Relaxed structures: CsAlSe2

Films of CsAlSe2 were cut with (001) or (100) faces. Each has the bulk's composition, and bare surfaces. Indices refer to the conventional cell of the ordered crystal (C2/c). The in-plane lattice was held at the bulk's, and all atoms relaxed.

The (100) surface of CsAlSe2 (C2/c), 10.6 Å film, relaxed in HSE06 (VASP):
24
Lattice="12.8244 0 0 0 6.061 0 0 0 22.718" pbc="T T F"
Se 1.355 1.571 6.55
Se 11.469 4.602 6.55
Al 12.798 0.072 7.771
Al 0.026 3.102 7.771
Cs 8.625 2.945 7.906
Cs 4.2 5.975 7.906
Se 11.569 1.601 9.165
Se 1.255 4.632 9.165
Se 5.151 3.017 10.007
Se 7.673 6.048 10.007
Cs 1.731 1.539 11.359
Al 6.452 1.539 11.359
Al 6.372 4.569 11.359
Cs 11.094 4.569 11.359
Se 5.151 0.06 12.711
Se 7.673 3.091 12.711
Se 11.569 1.476 13.553
Se 1.255 4.507 13.553
Cs 8.625 0.133 14.812
Cs 4.2 3.163 14.812
Al 12.798 3.006 14.947
Al 0.026 6.036 14.947
Se 1.355 1.506 16.168
Se 11.469 4.537 16.168

The (100) surface of CsAlSe2 (C2/c), 10.6 Å film, relaxed in PBEsol (VASP):
24
Lattice="12.4896 0 0 0 6.023 0 0 0 22.718" pbc="T T F"
Se 1.366 1.551 6.634
Se 11.123 4.563 6.634
Al 12.466 0.06 7.867
Al 0.024 3.071 7.867
Cs 8.345 2.94 8.001
Cs 4.145 5.952 8.001
Se 11.22 1.578 9.272
Se 1.27 4.589 9.272
Se 4.966 2.995 10
Se 7.524 6.007 10
Cs 1.691 1.529 11.359
Al 6.288 1.529 11.359
Al 6.201 4.541 11.359
Cs 10.799 4.541 11.359
Se 4.966 0.063 12.718
Se 7.524 3.075 12.718
Se 11.22 1.48 13.446
Se 1.27 4.492 13.446
Cs 8.345 0.118 14.717
Cs 4.145 3.13 14.717
Al 12.466 2.999 14.851
Al 0.024 6.01 14.851
Se 1.366 1.507 16.084
Se 11.123 4.518 16.084

The (100) surface of CsAlSe2 (C2/c), 10.6 Å film, relaxed in r2SCAN (VASP):
24
Lattice="12.7791 0 0 0 6.051 0 0 0 22.718" pbc="T T F"
Se 1.361 1.572 6.594
Se 11.419 4.597 6.594
Al 12.758 0.07 7.815
Al 0.021 3.095 7.815
Cs 8.564 2.945 7.938
Cs 4.215 5.971 7.938
Se 11.516 1.592 9.206
Se 1.264 4.618 9.206
Se 5.117 3.013 10.012
Se 7.662 6.038 10.012
Cs 1.748 1.536 11.359
Al 6.428 1.536 11.359
Al 6.351 4.562 11.359
Cs 11.032 4.562 11.359
Se 5.117 0.06 12.706
Se 7.662 3.085 12.706
Se 11.516 1.48 13.512
Se 1.264 4.506 13.512
Cs 8.564 0.127 14.78
Cs 4.215 3.153 14.78
Al 12.758 3.002 14.903
Al 0.021 6.028 14.903
Se 1.361 1.501 16.124
Se 11.419 4.526 16.124
